Relaxed surfaces of Hf5CuSn3 (P63/mcm)

Miller indices refer to the conventional cell with roughly a = 8.6 Å, c = 5.8 Å. A slab's termination, or an adsorbate's site, needn't be the most stable one. Unless it was free, the lattice is the bulk crystal's, which may come from another functional.

A (10-10) slab (4 Cu, 20 Hf and 12 Sn atoms), relaxed in r2SCAN:
36
Lattice="5.7932 0 0 0 8.547 0 0 0 28.1411" pbc="T T F"
Sn 1.448 2.576 7.437
Sn 4.345 5.971 7.437
Hf 0 0 8.012
Hf 2.897 0 8.012
Hf 4.345 3.099 8.282
Hf 1.448 5.448 8.282
Cu 0 4.273 10.153
Cu 2.897 4.273 10.153
Sn 4.345 1.027 10.396
Sn 1.448 7.52 10.396
Hf 1.448 2.037 10.469
Hf 4.345 6.51 10.469
Hf 4.345 3.249 12.262
Hf 1.448 5.298 12.262
Hf 0 0 12.818
Hf 2.897 0 12.818
Sn 1.448 2.59 13.305
Sn 4.345 5.957 13.305
Sn 4.345 1.683 14.836
Sn 1.448 6.864 14.836
Hf 0 4.273 15.323
Hf 2.897 4.273 15.323
Hf 1.448 1.025 15.879
Hf 4.345 7.522 15.879
Hf 4.345 2.236 17.672
Sn 1.448 3.246 17.746
Sn 4.345 5.301 17.746
Hf 1.448 6.311 17.672
Cu 0 0 17.988
Cu 2.897 0 17.988
Hf 1.448 1.175 19.859
Hf 4.345 7.372 19.859
Hf 0 4.273 20.129
Hf 2.897 4.273 20.129
Sn 4.345 1.698 20.704
Sn 1.448 6.849 20.704

A (0001) slab (8 Cu, 40 Hf and 24 Sn atoms), relaxed in r2SCAN:
72
Lattice="8.547 0 0 0 14.8038 0 0 0 26.5863" pbc="T T F"
Hf 8.545 4.95 7.721
Cu 4.273 7.401 7.73
Hf 4.273 12.319 7.717
Sn 3.365 0.061 8.711
Sn 6.836 2.836 8.691
Sn 7.586 7.481 8.736
Sn 6.952 11.888 8.668
Sn 2.653 4.457 8.774
Sn 2.522 10.275 8.759
Hf 5.431 5.471 9.13
Hf 2.023 7.347 9.136
Hf 5.332 9.389 9.128
Hf 1.062 1.881 9.171
Hf 1.131 12.956 9.166
Hf 6.391 14.756 9.157
Hf 4.298 2.44 10.266
Hf 8.522 9.892 10.266
Hf 8.531 4.925 10.42
Cu 4.27 7.406 10.364
Hf 4.289 12.347 10.423
Cu 0.007 14.797 10.479
Hf 2.319 0.006 11.812
Hf 7.435 2.018 11.789
Hf 3.133 5.514 11.833
Hf 6.489 7.379 11.788
Hf 3.131 9.317 11.808
Hf 7.405 12.77 11.759
Sn 5.286 0.024 11.889
Sn 1.712 2.886 11.866
Sn 5.885 4.519 11.879
Sn 0.902 7.433 11.861
Sn 5.926 10.232 11.887
Sn 1.655 11.911 11.873
Cu 8.533 14.777 13.124
Hf 4.282 2.462 13.323
Hf 8.539 4.94 13.263
Hf 8.538 9.872 13.318
Hf 4.283 12.333 13.268
Cu 4.287 7.429 13.463
Sn 6.935 2.883 14.708
Sn 2.562 4.516 14.721
Sn 7.535 7.378 14.697
Sn 2.618 10.295 14.713
Sn 6.895 11.973 14.699
Sn 3.371 14.773 14.725
Hf 6.332 0.023 14.798
Hf 1.141 1.888 14.753
Hf 5.386 5.384 14.797
Hf 1.954 7.396 14.775
Hf 5.416 9.436 14.827
Hf 1.142 12.889 14.779
Cu 4.267 7.408 16.108
Hf 4.29 2.477 16.167
Hf 8.531 9.859 16.164
Cu 0.003 14.8 16.222
Hf 8.523 4.962 16.321
Hf 4.299 12.314 16.32
Hf 2.25 0.055 17.45
Hf 3.211 5.521 17.415
Hf 6.429 7.449 17.429
Hf 3.142 9.25 17.421
Hf 7.39 1.931 17.456
Hf 7.488 12.817 17.458
Sn 1.621 2.945 17.812
Sn 1.751 11.931 17.827
Sn 5.984 4.566 17.896
Sn 0.908 7.341 17.876
Sn 5.868 10.318 17.919
Sn 5.235 14.724 17.85
Cu 0 0 18.856
Hf 4.275 2.452 18.865
Hf 0.001 9.886 18.869

A (11-22) slab (10 Cu, 50 Hf and 30 Sn atoms), relaxed in r2SCAN with the first 24 atoms held:
90
Lattice="10.3253 0 0 0 14.8038 0 0 0 25.9113" pbc="T T F"
Hf 1.45 5.466 11.13
Hf 1.45 9.337 11.13
Sn 6.483 7.402 11.218
Sn 10.056 0 12.295
Hf 4.763 1.936 12.384
Hf 4.763 12.868 12.384
Sn 9.479 4.532 12.686
Sn 9.479 10.271 12.686
Hf 4.001 7.402 12.901
Cu 6.501 0 12.956
Hf 1.338 2.467 12.956
Hf 6.501 4.935 12.956
Cu 1.338 7.402 12.956
Hf 9.001 7.402 13.011
Hf 6.501 9.869 12.956
Hf 1.338 12.336 12.956
Sn 3.522 4.532 13.225
Sn 3.522 10.271 13.225
Hf 8.238 1.936 13.528
Hf 8.238 12.868 13.528
Sn 2.945 0 13.616
Sn 6.519 7.402 14.693
Hf 1.226 5.466 14.782
Hf 1.226 9.337 14.782
Sn 6.427 0 7.667
Sn 6.177 4.679 7.672
Sn 6.177 10.125 7.672
Hf 1.77 1.898 7.908
Cu 8.325 7.402 7.896
Hf 1.77 12.906 7.908
Cu 3.697 0 8.042
Hf 8.152 2.47 8.184
Sn 0.228 4.469 8.165
Hf 3.191 4.869 8.215
Hf 3.191 9.935 8.215
Sn 0.228 10.335 8.165
Hf 8.152 12.334 8.184
Hf 5.678 7.402 8.407
Hf 0.695 7.402 8.467
Sn 9.95 0 8.581
Hf 4.91 2.247 8.814
Hf 4.91 12.556 8.814
Hf 8.335 5.542 9.806
Hf 8.335 9.262 9.806
Sn 3.229 7.402 9.852
Cu 5.003 0 10.333
Sn 2.68 2.923 10.447
Sn 2.68 11.881 10.447
Hf 2.235 0 10.47
Hf 10.042 2.438 10.476
Hf 10.042 12.366 10.476
Hf 7.622 0 10.573
Hf 4.89 4.953 10.562
Hf 4.89 9.851 10.562
Cu 10.066 7.402 10.753
Sn 7.084 2.915 10.864
Sn 7.084 11.889 10.864
Sn 5.918 2.915 15.047
Sn 5.918 11.889 15.047
Cu 2.935 7.402 15.158
Hf 5.38 0 15.338
Hf 8.112 4.953 15.349
Hf 8.112 9.851 15.349
Hf 0.441 0 15.442
Hf 2.959 2.438 15.436
Hf 2.959 12.366 15.436
Sn 10.322 2.923 15.464
Sn 10.322 11.881 15.464
Cu 7.998 0 15.578
Hf 4.667 5.542 16.106
Sn 9.773 7.402 16.059
Hf 4.667 9.262 16.106
Hf 8.091 2.247 17.098
Hf 8.091 12.556 17.098
Sn 3.052 0 17.33
Hf 1.981 7.402 17.445
Hf 7.324 7.402 17.504
Hf 4.85 2.47 17.727
Sn 2.448 4.469 17.746
Hf 9.811 4.869 17.696
Hf 9.811 9.935 17.696
Sn 2.448 10.335 17.746
Hf 4.85 12.334 17.727
Cu 9.304 0 17.869
Hf 0.906 1.898 18.004
Cu 4.676 7.402 18.015
Hf 0.906 12.906 18.004
Sn 6.575 0 18.244
Sn 6.824 4.679 18.239
Sn 6.824 10.125 18.239

A (11-20) slab (6 Cu, 30 Hf and 18 Sn atoms), relaxed in r2SCAN:
54
Lattice="5.7932 0 0 0 14.8038 0 0 0 28.0169" pbc="T T F"
Hf 4.345 0 7.901
Sn 4.345 2.943 7.911
Sn 4.345 11.861 7.911
Hf 1.448 2.208 8.672
Hf 1.448 12.596 8.672
Sn 4.345 7.402 8.789
Cu 0.285 0 9.618
Cu 2.612 0 9.618
Hf 2.933 4.848 9.743
Hf 5.756 4.848 9.743
Hf 2.933 9.955 9.743
Hf 5.756 9.955 9.743
Sn 1.448 7.402 10.47
Hf 4.345 1.835 10.77
Hf 4.345 12.969 10.77
Sn 1.448 2.869 11.439
Sn 1.448 11.935 11.439
Hf 4.345 7.402 11.794
Hf 1.448 0 12.052
Sn 4.345 4.508 12.377
Sn 4.345 10.296 12.377
Hf 1.448 5.533 12.82
Hf 1.448 9.27 12.82
Sn 4.345 0 13.016
Hf 0 2.442 14.008
Hf 2.897 2.442 14.008
Cu 0 7.402 14.008
Cu 2.897 7.402 14.008
Hf 0 12.362 14.008
Hf 2.897 12.362 14.008
Sn 1.448 0 15.001
Hf 4.345 5.533 15.197
Hf 4.345 9.27 15.197
Sn 1.448 4.508 15.64
Sn 1.448 10.296 15.64
Hf 4.345 0 15.965
Hf 1.448 7.402 16.223
Sn 4.345 2.869 16.578
Sn 4.345 11.935 16.578
Hf 1.448 1.835 17.246
Hf 1.448 12.969 17.246
Sn 4.345 7.402 17.547
Hf 0.037 4.848 18.274
Hf 2.86 4.848 18.274
Hf 0.037 9.955 18.274
Hf 2.86 9.955 18.274
Cu 3.181 0 18.399
Cu 5.509 0 18.399
Sn 1.448 7.402 19.228
Hf 4.345 2.208 19.345
Hf 4.345 12.596 19.345
Hf 1.448 0 20.116
Sn 1.448 2.943 20.106
Sn 1.448 11.861 20.106
